Relaxed point defects in CaSe (Fm-3m)

Each is one defect in a periodic cell, named by the atoms that it adds and removes. Nearby atoms may have rearranged, and its site needn't be the most stable one. Unless it was free, the lattice is the bulk crystal's, which may come from another functional.

One Se vacancy (Ca27Se26, charge +2), loosely relaxed in r2SCAN+rVV10:
53
Lattice="-8.8622 0 8.8622 0 8.8622 8.8622 -8.8622 8.8622 0" pbc="T T T"
Se -2.993 2.954 2.946
Ca -0.198 2.953 2.948
Se -5.907 5.863 2.949
Ca -5.908 8.656 2.95
Se -8.818 8.907 2.948
Se -5.907 2.956 5.859
Ca -11.807 5.915 5.909
Se -8.857 5.902 5.896
Ca -5.908 5.913 5.907
Se -2.96 5.902 5.896
Ca -0.008 5.914 5.911
Se -11.82 8.866 5.896
Ca -8.868 8.855 5.908
Se -5.907 8.905 5.859
Ca -2.947 8.852 5.91
Ca -11.812 11.815 5.909
Se -8.819 11.816 5.859
Ca -5.906 11.814 6.108
Ca -5.908 2.954 8.65
Ca -8.868 5.916 8.847
Ca -2.945 5.915 8.848
Ca -11.809 8.856 8.848
Ca -0.007 8.852 8.849
Se -8.817 2.953 8.903
Se -11.821 5.902 8.861
Se -5.905 5.864 8.9
Se -14.769 8.906 8.9
Se -8.857 8.867 8.861
Ca -5.907 8.858 8.852
Se -2.958 8.866 8.861
Se -11.856 11.817 8.901
Ca -8.864 11.817 8.851
Se -5.906 11.817 8.9
Se -8.857 14.764 8.862
Ca -11.811 5.915 11.811
Se -8.817 5.861 11.81
Ca -5.907 6.115 11.81
Se -11.859 8.908 11.811
Ca -8.864 8.856 11.811
Se -5.905 8.905 11.81
Ca -11.614 11.816 11.812
Se -8.822 11.818 11.811
Ca -5.908 11.815 11.811
Se -11.859 14.724 11.809
Ca -8.865 14.778 11.81
Ca -11.81 17.717 11.81
Se -11.859 11.816 14.718
Se -14.769 14.727 14.722
Se -8.859 8.866 14.761
Ca -8.865 11.815 14.772
Ca -14.77 17.722 14.77
Ca -11.81 11.815 17.71
Ca -14.772 14.776 17.715

One Se vacancy (Ca27Se26, charge +1, atomic moments summing to 0.2 μB), relaxed in r2SCAN+rVV10:
53
Lattice="-8.8622 0 8.8622 0 8.8622 8.8622 -8.8622 8.8622 0" pbc="T T T"
Se -2.959 2.954 2.949
Ca -0.072 2.953 2.945
Se -5.906 5.9 2.948
Ca -5.908 8.787 2.948
Se -8.844 8.88 2.947
Se -5.905 2.955 5.895
Ca -2.955 2.954 5.901
Ca -11.81 5.914 5.907
Se -8.859 5.905 5.899
Ca -5.907 5.907 5.902
Se -2.956 5.905 5.899
Ca -0.003 5.911 5.907
Se -11.818 8.864 5.899
Ca -8.865 8.859 5.905
Se -5.905 8.879 5.884
Ca -2.947 8.856 5.908
Se -8.844 11.817 5.884
Ca -5.905 11.815 5.974
Ca -5.91 2.954 8.783
Se -8.843 2.954 8.875
Se -11.818 5.905 8.859
Ca -8.866 5.913 8.851
Se -5.907 5.889 8.874
Ca -2.948 5.911 8.852
Se -14.77 8.88 8.875
Ca -11.812 8.86 8.852
Se -8.859 8.864 8.859
Ca -5.906 8.863 8.857
Se -2.955 8.864 8.859
Ca -0.003 8.856 8.852
Se -11.833 11.817 8.874
Ca -8.86 11.817 8.858
Se -5.907 11.817 8.862
Se -8.859 14.768 8.859
Ca -11.815 5.908 11.811
Se -8.843 5.889 11.81
Ca -5.907 5.981 11.81
Se -11.834 8.88 11.812
Ca -8.86 8.863 11.811
Se -5.906 8.867 11.811
Ca -2.953 8.862 11.811
Ca -11.745 11.816 11.813
Se -8.857 11.817 11.81
Ca -5.908 11.815 11.81
Se -11.834 14.751 11.811
Ca -8.86 14.77 11.81
Se -11.834 11.816 14.746
Se -14.768 14.752 14.746
Se -8.859 8.864 14.762
Ca -5.907 8.864 14.765
Ca -8.861 11.815 14.766
Ca -11.814 11.816 17.718
Ca -14.77 14.77 17.719

One interstitial Se atom (Ca27Se28, charge -1, atomic moments summing to 0.6 μB), loosely relaxed in r2SCAN+rVV10:
55
Lattice="-8.8622 0 8.8622 0 8.8622 8.8622 -8.8622 8.8622 0" pbc="T T T"
Ca -5.922 5.88 0.154
Ca -8.748 5.881 2.931
Ca -8.888 11.759 2.943
Se -2.968 2.907 2.97
Se -5.866 5.878 3.004
Ca -2.974 5.9 2.974
Se -8.846 8.841 2.957
Se -5.885 2.899 5.887
Se -8.726 5.886 5.905
Ca -5.876 5.897 5.877
Se -3.003 5.879 5.869
Ca -0.153 5.88 5.924
Se -11.784 8.822 5.931
Ca -8.821 8.872 5.895
Se -5.891 8.896 5.892
Ca -11.811 11.755 5.914
Se -8.872 11.789 5.896
Ca -11.497 5.925 6.167
Se -5.903 5.887 8.726
Ca -2.928 5.883 8.753
Se -2.957 8.841 8.847
Ca -5.894 8.873 8.821
Ca -14.773 11.755 8.825
Se -8.858 2.931 8.859
Ca -8.857 5.875 8.856
Se -14.757 8.841 8.877
Se -8.857 8.831 8.858
Ca -11.821 8.871 8.895
Se -11.824 11.792 8.861
Ca -8.862 11.808 8.864
Se -5.894 11.79 8.873
Ca -2.942 11.76 8.89
Se -8.872 14.709 8.873
Ca -8.855 17.661 8.856
Se -11.808 5.887 8.963
Ca -6.174 5.93 11.495
Se -11.454 14.866 11.463
Se -14.894 11.697 11.679
Se -8.965 5.887 11.809
Se -5.931 8.823 11.785
Ca -14.771 8.861 11.81
Se -11.826 8.893 11.827
Ca -8.895 8.872 11.822
Se -8.858 11.791 11.825
Ca -5.913 11.755 11.812
Ca -11.809 17.642 11.81
Ca -11.891 11.974 11.891
Se -13.378 14.136 13.372
Ca -14.721 11.963 14.721
Se -8.876 8.841 14.758
Ca -11.809 8.861 14.772
Ca -8.821 11.755 14.774
Ca -14.766 17.631 14.767
Se -11.676 11.699 14.895
Se -15.211 14.889 15.214

One interstitial Ca atom (Ca28Se27, charge +2), relaxed in r2SCAN+rVV10:
55
Lattice="-8.8622 0 8.8622 0 8.8622 8.8622 -8.8622 8.8622 0" pbc="T T T"
Ca -2.939 2.937 0.042
Ca -5.922 5.92 0.045
Ca -2.939 0.041 2.94
Ca -0.043 2.937 2.941
Ca -8.816 5.919 2.942
Ca -5.921 8.814 2.941
Ca -5.886 2.974 2.977
Se -2.956 2.953 2.957
Se -5.905 5.902 2.957
Ca -2.978 5.882 2.979
Se -8.861 8.86 2.957
Ca -5.922 0.041 5.923
Ca -8.819 2.938 5.922
Se -5.905 2.953 5.907
Ca -2.976 2.973 5.888
Se -8.802 5.901 5.905
Ca -5.884 5.881 5.886
Se -2.956 5.902 5.907
Ca -0.045 5.919 5.923
Se -5.904 8.801 5.905
Ca -2.941 8.816 5.922
Se -11.82 8.915 5.905
Ca -8.861 8.859 5.898
Se -8.917 11.817 5.906
Ca -6.142 11.573 6.143
Ca -11.57 6.144 6.152
Ca -5.921 2.938 8.821
Se -5.904 5.901 8.805
Ca -2.94 5.918 8.819
Se -11.82 11.818 8.807
Se -8.861 2.954 8.862
Se -11.819 5.902 8.922
Ca -8.861 5.896 8.861
Se -14.767 8.861 8.864
Ca -11.826 8.862 8.864
Se -8.861 8.859 8.863
Ca -5.897 8.859 8.862
Se -2.956 8.859 8.862
Ca -8.863 11.825 8.864
Se -5.904 11.817 8.919
Se -8.863 14.766 8.864
Ca -8.861 17.721 8.863
Ca -6.155 6.149 11.572
Ca -11.578 11.573 11.582
Se -8.922 5.902 11.82
Se -11.82 8.801 11.821
Ca -8.864 8.863 11.827
Se -5.904 8.917 11.821
Se -14.814 11.765 11.773
Se -8.805 11.818 11.821
Se -11.764 14.814 11.767
Ca -13.296 13.306 13.29
Se -8.863 8.861 14.768
Se -11.774 11.769 14.812
Se -14.82 14.816 14.821

Se in place of one Ca atom (Ca26Se28, charge +2), relaxed in r2SCAN+rVV10:
54
Lattice="-8.8622 0 8.8622 0 8.8622 8.8622 -8.8622 8.8622 0" pbc="T T T"
Se -8.89 8.856 2.716
Se -2.959 2.941 2.945
Se -5.932 5.914 2.938
Ca -5.91 2.959 2.959
Ca -0.014 2.969 2.971
Ca -2.976 5.893 2.964
Ca -5.905 8.857 2.966
Se -5.924 2.941 5.91
Ca -2.971 2.959 5.897
Se -8.869 5.911 5.915
Ca -5.906 5.893 5.893
Se -2.953 5.912 5.917
Ca -0.008 5.88 5.882
Se -11.812 8.856 5.919
Ca -8.867 8.854 5.935
Se -5.924 8.857 5.91
Ca -2.979 8.854 5.892
Se -8.869 11.798 5.916
Se -15.014 8.856 8.841
Se -8.871 2.715 8.861
Ca -5.899 2.97 8.855
Se -11.817 5.91 8.862
Ca -8.875 5.936 8.858
Se -5.932 5.913 8.857
Ca -2.988 5.881 8.862
Ca -11.797 8.854 8.866
Se -8.875 8.854 8.858
Ca -5.955 8.855 8.851
Se -2.73 8.852 8.875
Se -0.014 8.861 8.86
Se -11.817 11.799 8.862
Ca -8.874 11.775 8.859
Se -5.93 11.797 8.857
Ca -2.985 11.827 8.863
Ca -5.899 14.741 8.854
Se -8.875 14.993 8.857
Se -8.874 5.912 11.8
Se -11.823 8.857 11.809
Ca -8.881 8.855 11.783
Se -5.935 8.857 11.796
Ca -2.994 8.855 11.838
Se -14.792 11.799 11.801
Ca -11.838 11.819 11.827
Se -8.874 11.799 11.803
Ca -8.877 14.743 11.833
Ca -14.773 14.754 11.82
Se -11.821 14.769 11.807
Ca -5.892 8.856 14.737
Ca -8.869 11.828 14.748
Ca -14.767 11.819 14.755
Se -11.813 11.796 14.78
Se -14.787 14.77 14.772
Ca -11.833 14.752 14.759
Se -8.856 8.852 14.998

Se in place of one Ca atom (Ca26Se28, charge -4), loosely relaxed in r2SCAN+rVV10:
54
Lattice="-8.8622 0 8.8622 0 8.8622 8.8622 -8.8622 8.8622 0" pbc="T T T"
Ca -2.926 2.914 0.028
Ca -5.952 5.938 0.025
Ca -2.938 0.022 2.927
Ca -0.005 2.915 2.92
Ca -8.847 5.935 2.919
Ca -5.958 8.863 2.916
Se -2.967 2.989 2.994
Se -5.88 5.903 2.992
Se -8.862 8.869 3.022
Ca -8.847 8.878 5.849
Ca -5.945 0.022 5.934
Ca -8.844 2.915 5.942
Se -5.877 2.99 5.905
Ca -11.803 5.921 5.929
Se -8.85 5.904 5.908
Ca -5.877 5.935 5.939
Se -2.982 5.875 5.889
Se -11.821 8.874 5.912
Se -5.881 8.871 5.895
Ca -11.792 11.845 5.943
Se -8.856 11.843 5.894
Ca -5.911 11.814 5.936
Ca -2.672 8.855 6.19
Se -0.743 8.135 8.118
Se -8.963 8.762 8.762
Ca -8.886 11.627 8.849
Se -5.912 11.818 8.849
Ca -5.949 2.919 8.865
Se -8.852 3.018 8.878
Ca -8.852 5.847 8.879
Se -11.824 5.903 8.883
Se -5.885 5.892 8.871
Ca -2.666 6.203 8.868
Ca -6.1 8.846 8.851
Se -14.705 8.874 8.874
Ca -11.878 8.877 8.884
Se -11.838 11.841 8.877
Se -3.472 9.064 9.069
Se -8.668 14.255 9.066
Ca -8.883 8.847 11.625
Se -8.861 5.891 11.849
Ca -5.914 5.932 11.816
Se -5.913 8.838 11.818
Se -14.758 11.833 11.835
Ca -11.795 11.815 11.821
Se -8.887 11.821 11.818
Ca -5.944 11.789 11.794
Se -11.814 14.777 11.848
Ca -11.795 5.935 11.855
Se -11.84 8.871 11.85
Se -8.659 9.07 14.249
Se -11.812 11.841 14.785
Se -14.748 14.777 14.781
Ca -8.865 6.203 15.06

Se in place of one Ca atom (Ca26Se28, charge -1, atomic moments summing to 0.6 μB), loosely relaxed in r2SCAN+rVV10:
54
Lattice="-8.8622 0 8.8622 0 8.8622 8.8622 -8.8622 8.8622 0" pbc="T T T"
Ca -2.972 2.967 0.027
Se -0.941 0.971 0.301
Se -5.889 5.888 2.944
Ca -11.773 8.849 2.923
Ca -8.856 11.763 2.909
Se -2.96 2.955 2.964
Se -8.826 8.815 3.055
Se -5.859 2.941 5.886
Se -8.847 5.89 5.893
Ca -5.891 5.896 5.901
Se -2.935 5.865 5.891
Se -11.805 8.837 5.885
Ca -8.848 8.855 5.918
Se -5.884 8.852 5.892
Ca -11.778 11.784 5.892
Se -8.834 11.808 5.878
Se -8.602 3.179 8.806
Se -5.884 5.886 8.85
Se -3.169 8.616 8.83
Ca -11.837 8.827 8.85
Ca -14.642 11.745 8.847
Ca -8.827 11.839 8.844
Se -11.805 5.885 8.855
Ca -8.858 6.002 8.855
Se -14.708 8.855 8.852
Se -8.882 8.886 8.859
Ca -5.995 8.859 8.852
Se -11.755 11.759 8.859
Se -5.886 11.808 8.851
Ca -11.743 14.651 8.852
Se -8.851 14.71 8.851
Ca -11.799 5.899 11.814
Se -8.848 5.879 11.805
Ca -14.772 8.845 11.753
Se -11.805 8.842 11.813
Ca -8.846 8.843 11.822
Se -5.885 8.846 11.806
Se -14.74 11.8 11.809
Ca -11.788 11.784 11.833
Se -8.844 11.803 11.807
Ca -5.9 11.798 11.81
Se -11.803 14.734 11.814
Ca -14.757 14.754 11.798
Ca -8.847 14.768 11.757
Se -8.839 8.847 14.678
Ca -11.743 8.818 14.763
Ca -14.75 11.797 14.754
Se -11.781 11.783 14.802
Ca -8.814 11.752 14.751
Se -14.741 14.744 14.751
Ca -17.698 14.804 14.805
Ca -11.794 14.751 14.759
Ca -14.798 17.704 14.803
Ca -14.82 14.822 17.707

Se in place of one Ca atom (Ca26Se28, charge -3, atomic moments summing to 0.6 μB), loosely relaxed in r2SCAN+rVV10:
54
Lattice="-8.8622 0 8.8622 0 8.8622 8.8622 -8.8622 8.8622 0" pbc="T T T"
Ca -2.889 2.871 0.025
Ca -5.931 5.925 0.027
Ca -8.844 5.924 2.942
Ca -5.971 8.853 2.9
Ca -8.859 11.775 2.932
Se -2.956 2.974 2.999
Se -5.883 5.89 2.987
Ca -2.935 5.91 2.976
Ca -11.795 8.868 3
Se -8.871 8.853 3.015
Se -5.871 2.974 5.916
Ca -11.797 5.898 5.935
Se -8.85 5.884 5.919
Ca -5.896 5.91 5.935
Se -2.984 5.881 5.888
Ca -14.724 8.868 5.938
Se -11.792 8.863 5.937
Ca -8.841 8.872 5.86
Se -5.891 8.865 5.899
Ca -11.785 11.842 5.947
Ca -5.915 11.821 5.939
Se -8.851 11.856 5.909
Ca -8.848 2.868 5.985
Ca -2.86 8.868 6.015
Se -0.913 8.464 7.933
Ca -2.738 6.162 8.85
Se -8.947 8.811 8.782
Se -8.832 3.045 8.902
Se -11.814 5.886 8.883
Ca -8.848 5.871 8.884
Se -5.874 5.891 8.871
Ca -6.08 8.838 8.863
Se -14.712 8.853 8.862
Ca -11.869 8.872 8.889
Ca -8.863 11.72 8.869
Ca -14.801 11.775 8.874
Se -5.899 11.811 8.865
Se -11.823 11.856 8.882
Se -8.731 14.438 9.004
Se -3.422 8.972 9.134
Ca -8.871 8.839 11.646
Ca -5.911 5.924 11.824
Se -5.906 8.833 11.823
Se -11.833 8.864 11.842
Se -14.752 11.821 11.843
Ca -11.795 11.82 11.82
Se -8.87 11.811 11.834
Ca -5.923 11.775 11.814
Se -11.806 14.765 11.847
Se -8.862 5.892 11.857
Se -8.584 8.977 14.299
Se -11.815 11.825 14.781
Se -14.747 14.765 14.79
Ca -8.884 6.172 15

Ca in place of one Se atom (Ca28Se26, charge +2), loosely relaxed in r2SCAN+rVV10:
54
Lattice="-8.8622 0 8.8622 0 8.8622 8.8622 -8.8622 8.8622 0" pbc="T T T"
Se -3.142 2.94 2.942
Se -5.92 5.716 2.944
Ca -11.824 8.849 2.974
Se -8.71 9.01 2.982
Ca -0.469 3.146 3.141
Ca -5.717 8.385 3.148
Se -5.922 2.94 5.723
Ca -11.8 5.927 5.927
Se -8.843 5.92 5.927
Ca -5.904 5.915 5.916
Se -2.953 5.912 5.911
Se -11.803 8.878 5.926
Se -5.882 8.87 5.933
Ca -11.812 11.819 5.911
Se -8.86 11.841 5.935
Ca -8.842 8.884 5.959
Ca -5.724 3.146 8.398
Se -5.911 11.817 8.797
Se -11.8 5.921 8.884
Se -5.884 5.934 8.869
Ca -8.841 5.962 8.886
Ca -0.013 8.846 8.854
Ca -11.766 8.884 8.885
Se -8.837 8.887 8.89
Ca -5.89 8.874 8.873
Se -2.924 8.896 8.896
Se -11.792 11.84 8.865
Ca -8.851 11.834 8.875
Ca -11.78 14.805 8.879
Se -8.83 14.798 8.896
Se -8.703 2.977 9.025
Se -14.745 9.009 9.016
Ca -15.582 10.998 11.007
Ca -6.018 11.705 11.707
Ca -11.81 5.912 11.823
Se -8.857 5.933 11.843
Se -5.906 8.794 11.82
Se -11.794 8.868 11.845
Ca -8.853 8.873 11.837
Ca -11.841 11.844 11.847
Se -8.929 11.818 11.816
Ca -14.745 14.745 11.844
Se -11.797 14.79 11.834
Ca -8.876 14.762 11.836
Ca -14.742 11.845 14.748
Ca -11.779 8.877 14.81
Se -8.83 8.896 14.804
Se -11.796 11.832 14.794
Ca -8.879 11.833 14.758
Ca -17.709 14.805 14.809
Se -14.755 14.79 14.793
Ca -14.754 17.71 14.763
Ca -11.832 11.833 17.711
Ca -14.754 14.758 17.712

Ca in place of one Se atom (Ca28Se26, charge +4), loosely relaxed in r2SCAN+rVV10:
54
Lattice="-8.8622 0 8.8622 0 8.8622 8.8622 -8.8622 8.8622 0" pbc="T T T"
Se -3.152 2.956 2.947
Se -5.907 5.703 2.951
Ca -8.861 5.899 2.98
Ca -11.826 8.866 2.977
Se -8.683 9.04 2.986
Ca -0.531 3.146 3.139
Ca -5.712 8.324 3.149
Se -5.913 2.954 5.7
Ca -8.863 2.985 5.895
Ca -11.782 5.945 5.941
Se -8.827 5.932 5.929
Ca -5.894 5.928 5.928
Se -2.945 5.921 5.914
Ca -14.743 8.864 5.899
Se -11.793 8.897 5.926
Se -5.877 8.937 5.889
Ca -11.8 11.831 5.92
Se -8.796 11.848 5.892
Ca -8.84 8.886 5.978
Ca -5.872 11.855 6.129
Ca -5.722 3.149 8.322
Ca -0.048 8.812 8.81
Ca -11.827 2.983 8.86
Ca -14.742 5.903 8.86
Se -11.792 5.93 8.895
Se -5.878 5.892 8.934
Ca -8.84 5.982 8.881
Ca -11.748 8.885 8.882
Se -8.828 8.899 8.897
Ca -5.886 8.876 8.872
Se -2.928 8.906 8.9
Se -11.834 11.848 8.928
Ca -8.85 11.837 8.872
Se -5.901 11.827 8.884
Ca -11.771 14.818 8.88
Se -8.82 14.79 8.903
Se -8.678 2.985 9.041
Se -14.739 9.036 9.031
Ca -15.707 10.86 10.865
Ca -5.984 11.735 11.732
Ca -11.793 5.927 11.828
Se -8.787 5.892 11.845
Se -11.834 8.938 11.846
Ca -8.85 8.875 11.834
Se -5.901 8.887 11.823
Se -8.834 11.824 11.821
Se -11.827 14.761 11.839
Ca -5.869 6.133 11.853
Ca -11.592 11.856 11.852
Ca -11.771 8.885 14.814
Se -8.822 8.906 14.789
Se -11.83 11.843 14.756
Ca -17.704 14.817 14.814
Se -14.746 14.759 14.756

Ca in place of one Se atom (Ca28Se26, charge +3, atomic moments summing to 0.2 μB), loosely relaxed in r2SCAN+rVV10:
54
Lattice="-8.8622 0 8.8622 0 8.8622 8.8622 -8.8622 8.8622 0" pbc="T T T"
Se -3.154 2.942 2.942
Se -5.919 5.701 2.946
Se -8.702 9.019 2.986
Ca -0.503 3.151 3.144
Ca -5.71 8.348 3.155
Se -5.922 2.942 5.71
Ca -11.793 5.933 5.933
Se -8.838 5.922 5.927
Ca -5.904 5.913 5.918
Se -2.954 5.912 5.911
Se -11.803 8.884 5.924
Se -5.881 8.892 5.915
Ca -11.814 11.82 5.913
Se -8.839 11.842 5.916
Ca -8.846 8.88 5.97
Ca -5.88 11.846 5.982
Ca -5.72 3.151 8.361
Ca -0.038 8.823 8.826
Se -5.911 11.815 8.828
Se -11.801 5.922 8.889
Se -5.882 5.916 8.893
Ca -8.845 5.97 8.882
Ca -11.757 8.88 8.881
Se -8.833 8.891 8.894
Ca -5.889 8.871 8.873
Se -2.929 8.899 8.899
Se -11.811 11.842 8.888
Ca -8.853 11.835 8.874
Ca -11.776 14.811 8.878
Se -8.827 14.794 8.901
Se -8.694 2.981 9.033
Se -14.741 9.019 9.024
Ca -15.676 10.895 10.912
Ca -6.013 11.708 11.714
Ca -11.808 5.913 11.823
Se -8.833 5.916 11.845
Ca -5.879 5.979 11.847
Se -5.908 8.824 11.819
Se -11.812 8.893 11.845
Ca -8.853 8.871 11.837
Ca -11.744 11.847 11.847
Se -8.899 11.816 11.816
Se -11.811 14.776 11.835
Ca -8.873 14.751 11.839
Ca -11.835 17.713 11.838
Ca -11.775 8.877 14.814
Se -8.828 8.899 14.798
Se -11.812 11.834 14.776
Ca -8.876 11.836 14.753
Ca -17.711 14.81 14.813
Se -14.754 14.776 14.778
Ca -14.752 17.713 14.755
Ca -11.837 11.836 17.713
Ca -14.751 14.751 17.715

Ca in place of one Se atom (Ca28Se26, charge +1, atomic moments summing to 0.4 μB), relaxed in r2SCAN+rVV10:
54
Lattice="-8.8622 0 8.8622 0 8.8622 8.8622 -8.8622 8.8622 0" pbc="T T T"
Se -3.133 2.941 2.949
Se -5.924 5.727 2.941
Ca -2.957 5.905 2.964
Ca -11.819 8.848 2.975
Se -8.738 8.991 2.986
Ca -0.431 3.175 3.099
Ca -5.695 8.425 3.157
Se -5.916 2.944 5.736
Ca -8.869 2.971 5.911
Ca -2.957 2.956 5.909
Ca -11.805 5.923 5.921
Se -8.849 5.92 5.926
Ca -5.902 5.91 5.906
Se -2.949 5.907 5.916
Ca -14.751 8.851 5.911
Se -11.799 8.876 5.928
Ca -8.835 8.882 5.95
Se -8.864 11.842 5.923
Se -5.88 8.835 5.965
Ca -5.765 3.181 8.444
Se -5.879 5.99 8.817
Se -5.906 11.83 8.816
Ca -11.817 2.971 8.856
Se -11.8 5.919 8.879
Ca -8.829 5.947 8.895
Ca -11.775 8.882 8.891
Se -8.842 8.887 8.883
Ca -5.889 8.892 8.881
Se -2.921 8.896 8.896
Se -11.804 11.841 8.865
Ca -8.849 11.836 8.877
Ca -11.79 14.808 8.88
Se -8.837 14.801 8.891
Ca -8.866 17.718 8.862
Se -8.727 2.969 9.001
Se -14.741 8.991 8.992
Ca -15.56 10.957 11.039
Ca -6.009 11.716 11.721
Ca -5.936 5.868 11.788
Se -8.903 5.981 11.848
Se -11.748 8.824 11.847
Se -5.895 8.811 11.83
Ca -8.84 8.89 11.838
Se -8.911 11.828 11.821
Se -11.811 14.776 11.83
Ca -8.878 14.764 11.835
Ca -11.855 11.796 11.858
Ca -14.731 11.804 14.74
Ca -11.785 8.872 14.803
Se -8.83 8.896 14.808
Se -11.783 11.827 14.806
Ca -17.71 14.807 14.8
Se -14.759 14.78 14.778
Ca -14.755 14.766 17.711

One Ca vacancy (Ca63Se64, charge -2), relaxed in r2SCAN+rVV10:
127
Lattice="-11.8163 0 11.8163 0 11.8163 11.8163 -11.8163 11.8163 0" pbc="T T T"
Ca -2.89 2.89 0.001
Ca -5.908 5.908 0
Ca -8.926 8.926 -0.001
Ca -2.891 0 2.891
Ca -0.001 2.891 2.891
Ca -11.817 8.926 2.89
Ca -8.927 11.817 2.889
Se -2.963 2.963 2.963
Se -5.909 5.908 2.958
Se -8.854 8.854 2.962
Se -11.817 11.816 3.036
Ca -5.908 0 5.908
Se -5.908 2.958 5.908
Ca -11.816 5.908 5.908
Se -8.859 5.908 5.908
Ca -5.908 5.909 5.908
Se -2.958 5.908 5.908
Ca 0 5.908 5.908
Ca -14.764 8.869 5.903
Se -11.816 8.852 5.908
Ca -8.869 8.869 5.903
Se -5.908 8.859 5.908
Se -14.781 11.816 5.908
Ca -11.817 11.816 5.897
Se -8.852 11.816 5.908
Ca -5.908 11.816 5.908
Ca -14.763 14.764 5.903
Se -11.816 14.781 5.908
Ca -8.869 14.763 5.903
Ca -8.925 0 8.925
Ca -11.816 2.89 8.926
Se -8.853 2.963 8.853
Ca -14.763 5.903 8.87
Se -11.816 5.908 8.852
Ca -8.869 5.903 8.869
Se -5.908 5.908 8.858
Ca -17.73 8.869 8.869
Se -14.77 8.863 8.863
Ca -11.816 8.856 8.856
Se -8.863 8.863 8.863
Ca -5.903 8.869 8.869
Se -2.963 8.854 8.854
Ca 0 8.926 8.926
Se -17.725 11.816 8.852
Ca -14.777 11.816 8.856
Se -11.816 11.816 8.871
Ca -8.856 11.816 8.856
Se -5.908 11.816 8.852
Ca -2.89 11.816 8.927
Ca -17.729 14.764 8.869
Se -14.77 14.77 8.863
Ca -11.816 14.777 8.856
Se -8.863 14.77 8.863
Ca -5.903 14.763 8.869
Ca -14.763 17.73 8.87
Se -11.816 17.725 8.852
Ca -8.869 17.729 8.869
Ca -8.926 2.891 11.816
Se -11.816 3.037 11.816
Se -14.781 5.908 11.817
Ca -11.816 5.898 11.816
Se -8.852 5.908 11.816
Ca -5.908 5.908 11.816
Se -17.725 8.852 11.816
Ca -14.777 8.856 11.816
Se -11.816 8.871 11.816
Ca -8.856 8.856 11.816
Se -5.908 8.852 11.816
Ca -2.891 8.926 11.817
Se -20.596 11.816 11.816
Ca -17.735 11.816 11.816
Se -14.762 11.816 11.816
Ca -11.816 11.816 11.816
Se -8.871 11.816 11.816
Ca -5.898 11.816 11.816
Se -3.037 11.816 11.817
Se -17.725 14.781 11.816
Ca -14.777 14.777 11.816
Se -11.816 14.762 11.816
Ca -8.856 14.777 11.816
Se -5.908 14.781 11.816
Se -14.781 17.725 11.817
Ca -11.816 17.735 11.816
Se -8.852 17.725 11.816
Se -11.816 20.596 11.816
Ca -14.764 5.903 14.764
Se -11.817 5.908 14.78
Ca -8.87 5.903 14.763
Ca -17.73 8.87 14.763
Se -14.769 8.863 14.769
Ca -11.816 8.856 14.777
Se -8.863 8.863 14.769
Ca -5.904 8.869 14.763
Se -17.725 11.816 14.78
Ca -14.777 11.816 14.777
Se -11.817 11.816 14.761
Ca -8.856 11.816 14.776
Se -5.908 11.816 14.78
Se -20.67 14.779 14.778
Ca -17.73 14.763 14.763
Se -14.77 14.77 14.769
Ca -11.816 14.777 14.777
Se -8.863 14.77 14.77
Ca -5.903 14.764 14.763
Se -17.725 17.724 14.774
Ca -14.764 17.73 14.764
Se -11.817 17.725 14.78
Ca -8.87 17.73 14.763
Se -14.78 20.67 14.779
Ca -14.764 8.869 17.73
Se -11.816 8.852 17.725
Ca -8.869 8.869 17.729
Se -14.78 11.816 17.725
Ca -11.816 11.816 17.735
Se -8.852 11.816 17.725
Se -17.725 14.774 17.724
Ca -14.764 14.763 17.73
Se -11.816 14.781 17.725
Ca -8.869 14.764 17.729
Se -20.675 17.724 17.724
Ca -17.725 17.724 17.724
Se -14.774 17.724 17.725
Se -17.725 20.675 17.724
Se -11.816 11.816 20.596
Se -14.779 14.779 20.67
Se -17.724 17.724 20.675
Se -20.67 20.67 20.669
